Relaxed point defects in SrNaSiTe3 (C2/m)

Each is one defect in a periodic cell, named by the atoms that it adds and removes. Nearby atoms may have rearranged, and its site needn't be the most stable one. Unless it was free, the lattice is the bulk crystal's, which may come from another functional.

Sr in place of one Na atom (Na7Si8Sr9Te24, charge +1), relaxed in r2SCAN:
48
Lattice="-6.406 -6.6676 8.1113 -6.406 6.6676 8.1113 -9.2083 -6.6676 -8.1124" pbc="T T T"
Si -9.188 -6.686 -6.949
Sr -10.461 -4.229 -4.061
Te -12.906 -8.743 -2.018
Te -9.344 -6.668 -2.038
Te -12.978 -4.606 -1.949
Te -8.992 -2.077 -1.945
Si -11.729 -6.685 -1.173
Sr -7.79 -4.472 0.043
Sr -11.728 -2.199 0.044
Sr -3.922 -2.232 -0.003
Si -11.701 -6.67 1.183
Si -7.798 -0.001 1.176
Te -14.347 -11.275 1.943
Te -10.484 -8.739 1.956
Te -14.079 -6.682 2.029
Te -10.505 -4.602 1.985
Te -14.417 -2.075 2.012
Te -6.594 -2.063 1.989
Te -10.171 0.008 2.029
Te -2.366 -0.003 2.027
Na -12.892 -8.946 4.046
Na -12.945 -4.382 4.052
Na -5.177 -4.383 4.054
Na -16.867 -2.356 4.052
Na -9.054 -2.292 4.054
Na -9.056 2.298 4.051
Te -11.829 -6.687 6.05
Te -19.647 -6.682 6.073
Te -15.409 -4.606 6.086
Te -7.609 -4.606 6.122
Te -11.519 -2.068 6.109
Te -7.94 0.01 6.076
Te -11.531 2.06 6.128
Te -7.631 4.592 6.143
Si -14.188 -6.639 6.929
Si -10.316 -0.005 6.923
Sr -18.073 -4.457 8.068
Sr -10.324 -4.472 8.059
Sr -14.193 -2.231 8.098
Sr -6.386 -2.199 8.059
Sr -6.448 2.211 8.15
Si -10.335 0.029 9.281
Te -9.123 -2.076 10.046
Te -12.989 -4.603 10.079
Te -9.117 2.063 10.127
Te -12.693 -0.024 10.16
Na -11.635 -2.291 12.166
Si -12.816 -0.008 15.03

Sr in place of one Si atom (Na8Si7Sr9Te24, charge +2), loosely relaxed in r2SCAN:
48
Lattice="-6.406 -6.6676 8.1113 -6.406 6.6676 8.1113 -9.2083 -6.6676 -8.1124" pbc="T T T"
Na -10.581 -3.73 -3.917
Te -12.876 -8.756 -2.227
Te -9.362 -6.631 -2.003
Te -12.964 -4.621 -2.021
Te -9.015 -2.096 -1.824
Si -11.788 -6.709 -1.246
Sr -4.142 -2.277 0.026
Sr -15.633 -4.399 0.081
Sr -11.773 -2.369 0.148
Sr -7.885 -4.494 0.157
Si -11.784 -6.779 1.118
Te -1.136 0.386 1.159
Si -7.801 0.035 1.259
Te -14.776 -11.11 1.912
Te -10.713 -8.927 1.933
Te -14.189 -6.853 1.875
Te -10.266 0.073 1.99
Te -10.491 -4.842 2.056
Te -6.687 -2.047 2.121
Te -14.216 -2.451 2.195
Na -13.086 -4.629 3.942
Sr -13.169 -0.029 3.93
Na -9.227 -2.234 3.984
Na -9.092 2.454 3.975
Na -13.021 -8.712 4.13
Na -5.13 -4.521 4.069
Na -16.652 -2.513 4.053
Te -7.755 -4.525 5.774
Te -8.051 0.172 5.969
Te -11.603 -2.038 6.123
Te -11.68 2.082 6.11
Te -11.884 -6.634 6.176
Te -15.5 -4.648 6.165
Te -7.892 4.591 6.201
Te -19.961 -6.796 6.287
Si -6.792 -6.583 6.828
Si -10.365 0.042 6.923
Si -14.27 -6.651 7.022
Sr -6.467 -2.127 7.754
Sr -18.273 -4.506 7.955
Sr -10.256 -4.413 8.029
Sr -14.328 -2.271 8.181
Si -10.366 0.021 9.275
Te -9.059 -2.019 9.944
Te -12.932 -4.6 10.121
Te -9.192 2.1 10.089
Te -12.711 -0.074 10.169
Na -11.696 -2.337 12.206

Sr in place of one Si atom (Na8Si7Sr9Te24, charge +4), loosely relaxed in r2SCAN:
48
Lattice="-6.406 -6.6676 8.1113 -6.406 6.6676 8.1113 -9.2083 -6.6676 -8.1124" pbc="T T T"
Te -9.553 -6.481 -6.864
Na -10.428 -3.97 -3.93
Te -13.07 -8.71 -2.17
Te -12.933 -4.57 -2.146
Te -9.43 -6.737 -2.047
Te -9.211 -1.922 -1.912
Si -11.876 -6.683 -1.297
Sr -7.917 -4.421 -0.057
Sr -11.812 -2.371 0.064
Sr -4.102 -2.37 0.148
Si -11.905 -6.688 1.074
Si -7.87 -0.01 1.271
Te -14.071 -11.043 1.85
Te -11.104 -8.966 1.94
Te -14.257 -6.331 1.925
Te -10.342 0.048 1.934
Te -10.463 -4.825 1.968
Te -14.69 -2.208 1.993
Te -6.775 -2.123 2.072
Na -5.194 -4.36 4.037
Na -9.198 -2.415 4.035
Sr -13.057 -0.031 4.039
Na -9.166 2.307 4.013
Na -13.344 -8.524 4.083
Na -12.702 -4.642 4.16
Na -16.927 -2.711 4.213
Te -8.076 -0.103 5.94
Te -19.803 -6.854 6.028
Te -15.156 -4.455 6.145
Te -11.56 2.066 6.115
Te -7.948 4.746 6.142
Te -7.683 -4.468 6.231
Te -11.734 -2.07 6.233
Te -11.853 -6.819 6.252
Si -14.253 -6.638 7.031
Si -10.36 -0.036 6.965
Sr -18.058 -4.557 7.654
Sr -6.556 2.218 7.76
Sr -10.502 -4.426 8.097
Sr -6.445 -2.034 8.115
Sr -14.447 -2.152 8.422
Si -10.358 -0.025 9.32
Te -9.199 -2.142 10.068
Te -9.021 1.976 10.064
Te -13.067 -4.635 10.218
Te -12.727 0.112 10.163
Na -11.735 -2.317 12.076
Si -12.959 0.043 14.853

Sr in place of one Si atom (Na8Si7Sr9Te24, charge -2), loosely relaxed in r2SCAN:
48
Lattice="-6.406 -6.6676 8.1113 -6.406 6.6676 8.1113 -9.2083 -6.6676 -8.1124" pbc="T T T"
Sr -9.127 -6.67 -6.124
Na -10.558 -4.079 -4.103
Te -9.343 -6.671 -2.263
Te -12.911 -8.778 -2.023
Te -12.908 -4.564 -2.02
Te -9.094 -2.045 -1.988
Si -11.702 -6.672 -1.316
Sr -7.786 -4.464 -0.18
Sr -11.785 -2.227 0.092
Sr -3.851 -2.152 0.059
Si -11.616 -6.666 1.039
Si -7.855 0 1.194
Te -10.332 -8.673 1.866
Te -13.98 -6.673 1.861
Te -10.332 -4.659 1.868
Te -6.694 -2.13 1.906
Te -10.211 -0.002 2.09
Te -14.161 -10.656 2.252
Te -14.159 -2.682 2.252
Te -2.991 0 2.306
Na -12.827 -8.738 4.036
Na -12.83 -4.606 4.032
Na -16.951 -2.592 4.018
Na -9.024 -2.374 4.039
Na -9.022 2.384 4.041
Na -5.205 -4.439 4.072
Te -7.682 -4.565 6.015
Te -7.895 -0.001 6.042
Te -7.676 4.558 6.02
Te -19.667 -6.664 6.106
Te -15.494 -4.631 6.128
Te -11.455 -2.088 6.089
Te -11.453 2.083 6.091
Te -11.891 -6.671 6.16
Si -10.268 -0.003 6.88
Si -14.302 -6.674 6.96
Sr -14.191 -2.208 7.93
Sr -6.386 -2.256 8.081
Sr -6.384 2.246 8.085
Sr -10.261 -4.52 8.169
Sr -18.189 -4.441 8.207
Si -10.309 0 9.228
Te -13.101 -4.539 10.02
Te -12.699 -0.003 10.023
Te -9.12 -2.056 10.065
Te -9.119 2.053 10.07
Na -11.601 -2.226 12.19
Si -12.919 0.001 15.153

Sr in place of one Si atom (Na8Si7Sr9Te24, charge -4), relaxed in r2SCAN:
48
Lattice="-6.406 -6.6676 8.1113 -6.406 6.6676 8.1113 -9.2083 -6.6676 -8.1124" pbc="T T T"
Sr -8.993 -6.666 -5.741
Na -10.683 -4.188 -3.874
Te -8.821 -6.665 -2.299
Te -13.164 -9.002 -1.99
Te -13.159 -4.335 -1.988
Te -9.039 -2.045 -1.976
Si -11.744 -6.669 -1.874
Sr -7.759 -4.496 -0.18
Sr -11.821 -2.25 0.086
Sr -3.847 -2.145 0.182
Si -11.641 -6.663 0.626
Si -7.861 0.001 1.236
Te -10.358 -8.63 1.738
Te -13.935 -6.67 1.743
Te -10.36 -4.698 1.742
Te -6.703 -2.127 1.964
Te -10.222 0.002 2.114
Te -14.176 -10.592 2.262
Te -14.178 -2.742 2.262
Te -2.908 0.004 2.385
Na -12.747 -8.642 3.927
Na -12.753 -4.695 3.927
Na -9.019 -2.448 4.081
Na -9.024 2.455 4.081
Na -5.206 -4.477 4.244
Na -17.087 -2.468 4.242
Te -7.909 0.002 6.049
Te -15.447 -4.629 6.132
Te -19.68 -6.668 6.211
Te -11.863 -6.668 6.228
Te -7.742 -4.633 6.165
Te -11.382 -2.14 6.162
Te -11.379 2.147 6.17
Te -7.74 4.63 6.166
Si -10.266 0.001 6.926
Si -14.287 -6.67 6.998
Sr -14.167 -2.174 7.923
Sr -6.433 -2.241 8.109
Sr -6.432 2.239 8.112
Sr -18.227 -4.414 8.197
Sr -10.259 -4.519 8.289
Si -10.307 0 9.286
Te -13.113 -4.536 10.076
Te -12.694 -0.004 10.09
Te -9.121 -2.046 10.16
Te -9.121 2.044 10.164
Na -11.613 -2.196 12.355
Si -12.893 0 15.402

Sr in place of one Si atom (Na8Si7Sr9Te24, charge +3, atomic moments summing to 0.6 μB), loosely relaxed in r2SCAN:
48
Lattice="-6.406 -6.6676 8.1113 -6.406 6.6676 8.1113 -9.2083 -6.6676 -8.1124" pbc="T T T"
Te -9.818 -6.32 -6.808
Na -10.453 -3.92 -3.949
Te -13.014 -8.724 -2.187
Te -12.926 -4.586 -2.111
Te -9.401 -6.721 -2.034
Te -9.162 -1.967 -1.891
Si -11.843 -6.697 -1.279
Sr -7.934 -4.442 -0.004
Sr -11.811 -2.351 0.093
Sr -4.144 -2.371 0.075
Si -11.857 -6.734 1.091
Si -7.836 0.003 1.265
Te -14.284 -11.042 1.899
Te -14.238 -6.57 1.903
Te -10.92 -8.939 1.95
Te -10.501 -4.812 1.994
Te -10.302 0.066 1.958
Te -14.467 -2.383 2.088
Te -6.748 -2.11 2.076
Na -12.924 -4.581 4.028
Na -5.161 -4.411 4.043
Na -9.23 -2.339 3.994
Sr -13.117 -0.077 3.977
Na -9.125 2.377 4.005
Na -13.243 -8.623 4.092
Na -16.828 -2.69 4.153
Te -8.074 0 5.944
Te -7.71 -4.462 6.003
Te -11.626 2.05 6.079
Te -19.868 -6.804 6.156
Te -11.864 -6.758 6.203
Te -15.263 -4.51 6.168
Te -11.682 -2.085 6.195
Te -7.92 4.733 6.231
Si -6.639 -6.551 6.848
Si -10.374 -0.018 6.935
Si -14.251 -6.645 7.026
Sr -18.12 -4.519 7.774
Sr -6.49 2.234 7.921
Sr -6.478 -2.096 7.985
Sr -10.376 -4.454 8.062
Sr -14.384 -2.195 8.359
Si -10.372 -0.013 9.29
Te -9.183 -2.111 10.035
Te -9.083 2.008 10.058
Te -12.99 -4.638 10.186
Te -12.732 0.074 10.16
Na -11.722 -2.276 12.139

Sr in place of one Si atom (Na8Si7Sr9Te24, charge +1, atomic moments summing to 0.5 μB), loosely relaxed in r2SCAN:
48
Lattice="-6.406 -6.6676 8.1113 -6.406 6.6676 8.1113 -9.2083 -6.6676 -8.1124" pbc="T T T"
Na -10.472 -3.93 -4.009
Te -12.891 -8.743 -2.168
Te -9.348 -6.633 -1.989
Te -12.934 -4.599 -2.04
Te -9.087 -2.089 -1.851
Si -11.782 -6.685 -1.235
Sr -15.623 -4.36 0.04
Sr -3.966 -2.148 0.05
Sr -7.84 -4.444 0.118
Sr -11.801 -2.33 0.145
Si -11.755 -6.732 1.127
Si -7.786 0.022 1.221
Te -1.552 0.198 1.171
Te -10.637 -8.844 1.948
Te -14.164 -6.764 1.863
Te -14.581 -11.088 1.989
Te -10.468 -4.771 2.029
Te -10.234 0.046 2
Te -6.626 -2.036 2.084
Te -14.253 -2.394 2.192
Na -13.106 -4.589 3.927
Sr -13.159 0.008 3.94
Na -13.153 -8.847 4.001
Na -16.707 -2.428 4.007
Na -9.165 -2.249 4.007
Na -9.083 2.401 3.976
Na -5.119 -4.569 4.107
Te -7.764 -4.535 5.824
Te -8.002 0.101 6.006
Te -7.85 4.528 6.031
Te -11.925 -6.681 6.095
Te -11.596 -2.013 6.109
Te -11.595 2.125 6.134
Te -15.53 -4.641 6.171
Te -20.061 -6.764 6.433
Si -6.936 -6.641 6.94
Si -10.335 0.051 6.925
Si -14.291 -6.666 6.981
Sr -6.46 -2.209 7.893
Sr -10.323 -4.431 7.985
Sr -18.285 -4.481 8.051
Sr -14.315 -2.263 8.159
Si -10.351 0.015 9.275
Te -9.115 -2.061 9.97
Te -12.953 -4.595 10.1
Te -12.71 -0.05 10.143
Te -9.162 2.086 10.086
Na -11.643 -2.275 12.218

Sr in place of one Si atom (Na8Si7Sr9Te24, charge -3, atomic moments summing to 0.5 μB), relaxed in r2SCAN:
48
Lattice="-6.406 -6.6676 8.1113 -6.406 6.6676 8.1113 -9.2083 -6.6676 -8.1124" pbc="T T T"
Sr -9.056 -6.668 -5.868
Na -10.647 -4.118 -4.002
Te -9.153 -6.666 -2.274
Te -13.037 -8.902 -1.996
Te -13.034 -4.432 -1.993
Te -9.064 -2.042 -1.977
Si -11.739 -6.667 -1.534
Sr -7.784 -4.488 -0.187
Sr -15.602 -8.913 -0.002
Sr -15.6 -4.421 0.002
Sr -11.797 -2.236 0.094
Sr -3.849 -2.148 0.141
Si -11.628 -6.664 0.871
Si -7.86 0.001 1.223
Te -10.343 -8.65 1.819
Te -13.95 -6.667 1.843
Te -10.342 -4.682 1.822
Te -6.711 -2.137 1.941
Te -10.217 0.002 2.113
Te -14.155 -10.624 2.265
Te -14.151 -2.712 2.269
Te -2.951 0.002 2.37
Na -12.775 -8.708 4.014
Na -12.777 -4.633 4.016
Na -17.049 -2.538 4.116
Na -9.011 -2.408 4.094
Na -9.012 2.415 4.089
Na -5.205 -4.456 4.183
Te -15.468 -4.629 6.132
Te -7.704 -4.607 6.129
Te -11.419 -2.113 6.136
Te -7.895 0.004 6.061
Te -11.418 2.118 6.14
Te -7.7 4.604 6.129
Te -19.67 -6.669 6.16
Te -11.868 -6.669 6.214
Si -10.264 0.001 6.912
Si -14.291 -6.669 6.987
Sr -14.191 -2.18 7.921
Sr -10.259 -4.519 8.249
Sr -18.204 -4.429 8.203
Si -10.309 0.004 9.266
Te -13.115 -4.53 10.051
Te -9.12 -2.047 10.117
Te -12.699 -0.001 10.062
Te -9.115 2.049 10.125
Na -11.609 -2.223 12.292
Si -12.885 0 15.33

Sr in place of one Te atom (Na8Si8Sr9Te23, charge +2), relaxed in r2SCAN:
48
Lattice="-6.406 -6.6676 8.1113 -6.406 6.6676 8.1113 -9.2083 -6.6676 -8.1124" pbc="T T T"
Si -8.932 -6.327 -6.862
Na -10.785 -4.197 -4.049
Te -12.984 -8.729 -2.113
Te -9.372 -6.572 -2.053
Te -13.054 -4.613 -2.013
Te -9.005 -2.064 -2.042
Si -11.821 -6.664 -1.262
Sr -11.721 -2.284 -0.07
Sr -7.823 -4.38 0.047
Sr -3.888 -2.06 0.084
Si -11.746 -6.709 1.095
Si -7.822 0.06 1.143
Te -10.683 -8.88 1.854
Te -14.132 -6.708 1.927
Te -14.426 -2.06 1.929
Te -10.276 0.055 1.924
Te -10.51 -4.685 1.955
Te -6.641 -1.982 2.005
Te -2.211 0.196 1.99
Na -12.976 -4.487 3.934
Na -16.98 -2.168 3.913
Sr -13.071 0.103 3.928
Na -9.011 -2.352 4.038
Na -8.99 2.556 4.035
Na -12.894 -8.631 4.086
Na -5.213 -4.478 4.052
Te -19.651 -6.766 5.989
Te -15.396 -4.553 5.99
Te -7.991 0.086 5.968
Te -11.856 -6.6 6.12
Te -7.575 -4.592 6.146
Te -11.563 -2.006 6.062
Te -11.545 2.175 6.099
Te -7.642 4.648 6.202
Si -14.266 -6.626 6.89
Si -10.319 0.072 6.9
Sr -18.119 -4.515 7.802
Sr -6.474 -2.121 7.961
Sr -10.295 -4.435 8.088
Sr -14.302 -2.205 8.103
Sr -6.495 2.228 8.119
Si -10.358 0.049 9.26
Te -9.126 -2.024 10.005
Te -13.036 -4.547 10.053
Te -12.733 0 10.09
Te -9.182 2.111 10.085
Na -11.67 -2.279 12.137
Si -12.761 0.011 15.144

Sr in place of one Te atom (Na8Si8Sr9Te23, charge +4), loosely relaxed in r2SCAN:
48
Lattice="-6.406 -6.6676 8.1113 -6.406 6.6676 8.1113 -9.2083 -6.6676 -8.1124" pbc="T T T"
Si -9.179 -6.664 -6.975
Na -10.602 -4.303 -4.143
Te -13.028 -8.677 -2.132
Te -13.034 -4.668 -2.134
Te -9.04 -2.15 -2.047
Te -9.397 -6.662 -1.932
Si -11.849 -6.67 -1.207
Sr -11.784 -2.409 -0.205
Sr -7.784 -4.447 0.079
Sr -3.771 -2.261 0.053
Si -6.934 0.001 0.729
Si -11.731 -6.664 1.159
Te -14.348 -2.091 1.948
Te -14.348 -11.24 1.956
Te -10.515 -8.738 1.959
Te -10.519 -4.588 1.963
Te -6.509 -2.069 1.988
Te -2.311 0.001 2.038
Te -14.081 -6.666 2.06
Na -12.931 -8.849 4.032
Na -12.938 -4.484 4.038
Na -5.035 -4.487 4.038
Na -17.001 -2.358 3.966
Na -8.827 -2.582 4.173
Sr -13.243 0.005 4.217
Na -8.831 2.582 4.173
Te -7.931 0.003 5.943
Te -19.54 -6.666 6.091
Te -7.514 -4.597 6.147
Te -15.451 -4.526 6.066
Te -11.468 -2.087 6.081
Te -11.472 2.09 6.086
Te -7.516 4.597 6.146
Te -11.91 -6.665 6.383
Si -14.483 -6.671 6.833
Si -10.233 0.002 6.92
Sr -18.189 -4.262 7.918
Sr -6.406 -2.134 8.078
Sr -6.409 2.135 8.081
Sr -10.179 -4.405 8.166
Sr -14.191 -2.22 8.182
Si -10.268 -0.001 9.283
Te -12.921 -4.595 10.096
Te -9.026 -2.032 10.083
Te -12.638 -0.003 10.14
Te -9.028 2.031 10.085
Na -11.441 -2.187 12.153
Si -12.719 0 15.013

Sr in place of one Te atom (Na8Si8Sr9Te23, charge -2), loosely relaxed in r2SCAN:
48
Lattice="-6.406 -6.6676 8.1113 -6.406 6.6676 8.1113 -9.2083 -6.6676 -8.1124" pbc="T T T"
Si -9.146 -6.664 -7.027
Na -10.388 -4.461 -3.96
Te -8.931 -2.108 -2.114
Te -12.921 -8.659 -2.031
Te -12.929 -4.677 -2.03
Te -9.286 -6.666 -1.929
Si -11.674 -6.666 -0.937
Sr -11.674 -2.12 -0.42
Sr -15.524 -8.862 0.035
Sr -15.525 -4.469 0.047
Sr -4.002 -2.169 0.029
Sr -7.944 -4.351 0.13
Si -11.424 -6.672 1.515
Si -8.604 0 1.517
Te -14.21 -11.342 1.899
Te -14.198 -1.981 1.898
Te -6.619 -2.033 1.924
Te -14.039 -6.668 1.96
Te -10.617 -3.842 2.026
Te -2.273 -0.002 2.02
Sr -11.612 0.027 3.145
Na -5.295 -4.175 3.875
Na -12.817 -8.637 4.081
Na -12.834 -4.686 4.079
Na -8.734 -2.446 4.056
Na -8.719 2.443 4.058
Na -16.784 -2.202 4.15
Te -19.774 -6.671 5.778
Te -15.346 -4.561 5.999
Te -11.505 -2.016 6.042
Te -7.907 0.005 6.112
Te -11.509 2.025 6.054
Te -7.646 -4.551 6.2
Te -7.644 4.546 6.205
Te -11.88 -6.662 6.294
Si -10.283 0.002 6.964
Si -14.484 -6.667 7.259
Sr -18.089 -4.553 7.689
Sr -10.407 -4.493 8.139
Sr -14.362 -2.318 8.244
Si -10.308 0.001 9.316
Te -13.022 -4.634 10.03
Te -9.087 -2.08 10.066
Te -12.705 -0.003 10.103
Te -9.093 2.083 10.074
Te -17.022 -2.871 10.153
Na -11.694 -2.493 11.984
Si -12.836 -0.002 14.951

Sr in place of one Te atom (Na8Si8Sr9Te23, charge +3, atomic moments summing to 0.4 μB), loosely relaxed in r2SCAN:
48
Lattice="-6.406 -6.6676 8.1113 -6.406 6.6676 8.1113 -9.2083 -6.6676 -8.1124" pbc="T T T"
Si -9.255 -6.666 -7.003
Na -10.744 -4.096 -3.986
Te -12.973 -8.723 -2.121
Te -9.36 -6.554 -2.066
Te -13.053 -4.604 -2.048
Te -8.982 -2.035 -2.044
Si -11.814 -6.649 -1.28
Sr -11.703 -2.275 -0.114
Sr -7.824 -4.366 0.058
Sr -3.917 -2.106 0.085
Si -11.757 -6.688 1.077
Si -7.821 0.071 1.161
Te -10.7 -8.862 1.839
Te -14.14 -6.676 1.915
Te -10.526 -4.658 1.935
Te -14.408 -2.052 1.948
Te -10.296 0.051 1.907
Te -6.645 -1.973 2.017
Te -2.323 0.13 2.125
Na -12.897 -4.575 3.98
Na -5.208 -4.396 4.02
Na -16.93 -2.306 4.016
Na -9.034 -2.342 4.014
Na -9.059 2.51 3.977
Na -12.879 -8.594 4.087
Sr -12.983 0.033 4.051
Te -7.991 0.113 5.931
Te -19.701 -6.727 6.007
Te -15.295 -4.509 5.992
Te -7.629 -4.56 6.14
Te -11.519 -2.032 6.134
Te -11.543 2.168 6.119
Te -7.703 4.633 6.112
Te -11.816 -6.614 6.157
Si -14.23 -6.614 6.908
Si -10.29 0.079 6.925
Sr -18.01 -4.483 7.736
Sr -6.48 -2.044 7.911
Sr -6.495 2.241 8.071
Sr -10.321 -4.432 8.155
Sr -14.284 -2.159 8.152
Si -10.319 0.064 9.285
Te -9.081 -2.011 10.024
Te -13.057 -4.532 10.087
Te -12.694 0.033 10.112
Te -9.13 2.122 10.099
Na -11.647 -2.291 12.097
Si -12.854 0.008 14.981

Sr in place of one Te atom (Na8Si8Sr9Te23, charge -1, atomic moments summing to 0.2 μB), relaxed in r2SCAN:
48
Lattice="-6.406 -6.6676 8.1113 -6.406 6.6676 8.1113 -9.2083 -6.6676 -8.1124" pbc="T T T"
Si -9.183 -6.656 -7.014
Na -10.426 -4.41 -4.016
Te -12.986 -4.524 -2.136
Te -8.909 -2.072 -2.077
Te -12.946 -8.584 -2.04
Te -9.307 -6.64 -1.981
Si -11.726 -6.513 -1.098
Sr -11.674 -2.098 -0.327
Sr -15.54 -8.812 0.043
Sr -15.534 -4.427 0.024
Sr -7.876 -4.402 0.069
Sr -3.953 -2.173 0.06
Si -11.439 -6.65 1.262
Si -8.245 -0.011 1.516
Te -14.352 -11.277 1.908
Te -13.991 -6.634 1.938
Te -10.628 -4.21 1.916
Te -14.236 -1.969 1.938
Te -6.597 -2.061 1.963
Te -2.322 0.017 1.987
Sr -11.745 0.3 3.219
Na -5.243 -4.198 3.917
Na -12.747 -8.663 3.973
Na -8.854 -2.586 4.006
Na -12.957 -4.609 4.077
Na -16.809 -2.175 4.118
Na -8.454 2.312 4.17
Te -19.755 -6.689 5.794
Te -11.544 -1.975 5.965
Te -15.363 -4.553 6.128
Te -7.927 -0.031 6.122
Te -7.579 -4.536 6.168
Te -11.513 2.054 6.2
Te -7.686 4.61 6.165
Te -11.923 -6.656 6.273
Si -10.304 -0.015 6.977
Si -14.353 -6.665 7.213
Sr -18.207 -4.512 7.736
Sr -10.346 -4.406 8.04
Sr -14.626 -2.274 8.471
Si -10.316 -0.026 9.325
Te -12.892 -4.654 9.992
Te -9.086 -2.091 10.076
Te -12.706 -0.005 10.135
Te -9.089 2.058 10.075
Te -16.966 -3.448 10.423
Na -11.646 -2.46 11.993
Si -12.818 -0.001 14.964

Si in place of one Na atom (Na7Si9Sr8Te24, charge +1), relaxed in r2SCAN:
48
Lattice="-6.406 -6.6676 8.1113 -6.406 6.6676 8.1113 -9.2083 -6.6676 -8.1124" pbc="T T T"
Si -9.157 -6.672 -6.852
Si -10.48 -4.75 -4.028
Te -9.411 -6.6 -2.238
Te -12.856 -4.625 -2.224
Te -9.015 -2.074 -2.103
Te -12.968 -8.773 -1.974
Si -11.774 -6.691 -1.243
Sr -7.799 -4.412 -0.07
Sr -11.705 -2.194 -0.111
Sr -15.643 -8.875 0.132
Sr -3.948 -2.227 0.09
Si -11.681 -6.611 1.115
Si -7.863 -0.02 1.174
Te -10.462 -8.67 1.912
Te -10.492 -4.541 1.895
Te -14.044 -6.597 1.99
Te -14.395 -2.115 1.966
Te -6.651 -2.081 2.003
Te -10.237 -0.042 2.029
Te -14.437 -11.291 2.208
Te -2.316 0.085 2.256
Na -5.24 -4.399 4.041
Na -12.867 -8.863 4.073
Na -12.921 -4.395 4.086
Na -16.876 -2.567 4.058
Na -9.082 -2.302 4.065
Na -9.077 2.229 4.062
Te -19.722 -6.607 6.125
Te -15.458 -4.627 6.133
Te -11.51 -2.075 6.132
Te -7.913 -0.054 6.097
Te -11.828 -6.659 6.157
Te -7.654 -4.543 6.234
Te -11.467 2.074 6.154
Te -7.696 4.667 6.209
Si -14.238 -6.703 6.931
Si -10.286 -0.02 6.958
Sr -14.193 -2.241 8.062
Sr -6.431 2.217 8.053
Sr -18.129 -4.449 8.164
Sr -10.348 -4.408 8.197
Si -10.311 -0.031 9.312
Te -13.078 -4.603 10.097
Te -12.722 0.015 10.084
Te -9.083 2.042 10.106
Te -9.132 -2.072 10.231
Na -11.703 -2.184 12.166
Si -12.873 0.052 15.126

Si in place of one Na atom (Na7Si9Sr8Te24, charge +3), relaxed in r2SCAN:
48
Lattice="-6.406 -6.6676 8.1113 -6.406 6.6676 8.1113 -9.2083 -6.6676 -8.1124" pbc="T T T"
Si -9.146 -6.762 -6.841
Te -8.585 -4.561 -5.481
Si -10.458 -5.52 -4.061
Te -12.333 -4.573 -2.636
Te -9.376 -6.929 -2.23
Te -8.92 -1.963 -2.166
Te -13.106 -8.73 -2.014
Si -11.773 -6.771 -1.278
Sr -7.832 -4.421 -0.17
Sr -4.112 -2.333 -0.15
Sr -11.583 -2.079 -0.175
Sr -15.739 -8.748 0.16
Si -11.687 -6.541 1.076
Si -7.793 0.011 1.154
Te -10.487 -8.64 1.791
Te -10.479 -4.486 1.8
Te -6.678 -2.113 1.928
Te -10.197 0.067 1.949
Te -14.024 -6.558 1.989
Te -14.217 -2.055 1.994
Te -2.334 -0.264 2.223
Na -5.374 -4.317 4.031
Na -12.748 -8.739 4.07
Na -12.756 -4.311 4.071
Na -16.862 -2.892 4.053
Na -9.06 -2.173 4.053
Na -9.055 2.25 4.052
Te -11.592 1.965 5.965
Te -11.71 -6.556 6.108
Te -19.702 -6.547 6.112
Te -15.231 -4.522 6.105
Te -11.441 -2.115 6.173
Te -7.918 0.067 6.152
Te -7.639 -4.49 6.308
Te -7.621 4.694 6.31
Si -14.108 -6.651 6.909
Si -10.321 0.007 6.949
Sr -17.926 -4.384 7.924
Sr -10.284 -4.421 8.279
Sr -14.001 -2.334 8.251
Sr -6.594 2.282 8.292
Si -10.414 0.024 9.304
Te -12.814 0.11 10.099
Te -9.291 2.152 10.112
Te -12.929 -4.695 10.248
Te -9.189 -1.953 10.26
Na -11.767 -2.056 12.139
Si -12.829 0.126 15.14

Si in place of one Na atom (Na7Si9Sr8Te24, charge -1), loosely relaxed in r2SCAN:
48
Lattice="-6.406 -6.6676 8.1113 -6.406 6.6676 8.1113 -9.2083 -6.6676 -8.1124" pbc="T T T"
Si -9.139 -6.673 -6.868
Si -10.755 -4.618 -4.185
Te -12.752 -4.716 -2.205
Te -9 -2.03 -2.089
Te -9.329 -6.998 -2.004
Te -13.123 -8.769 -1.871
Si -11.69 -6.815 -1.191
Sr -7.832 -4.541 -0.218
Sr -11.681 -2.216 -0.149
Sr -3.991 -2.218 -0.036
Sr -15.834 -8.778 0.293
Si -11.7 -6.639 1.153
Si -7.85 -0.053 1.181
Te -10.469 -4.563 1.876
Te -6.705 -2.185 1.912
Te -14.34 -2.124 1.896
Te -10.539 -8.707 2.035
Te -14.068 -6.512 2.03
Te -10.241 -0.055 2
Te -14.392 -11.29 2.1
Te -2.307 -0.059 2.192
Na -5.146 -4.394 3.961
Na -9.09 2.237 4.019
Na -12.951 -8.822 4.064
Na -12.901 -4.219 4.116
Na -16.935 -2.574 4.056
Na -9.089 -2.29 4.104
Te -11.574 2.22 5.893
Te -7.948 0.016 6.038
Te -19.707 -6.607 6.105
Te -7.683 4.71 6.122
Te -11.83 -6.532 6.159
Te -15.429 -4.57 6.204
Te -11.513 -2.036 6.196
Te -7.637 -4.491 6.274
Si -14.233 -6.664 6.944
Si -10.374 0.179 6.889
Sr -6.41 2.252 7.97
Sr -18.165 -4.419 8.154
Sr -14.17 -2.263 8.25
Sr -10.292 -4.349 8.322
Si -10.16 -0.086 9.19
Te -12.645 0.098 10.018
Te -9.047 2.164 9.987
Te -13.014 -4.7 10.193
Te -8.935 -2.596 10.758
Na -11.692 -2.055 12.09
Si -12.861 0.071 15.114
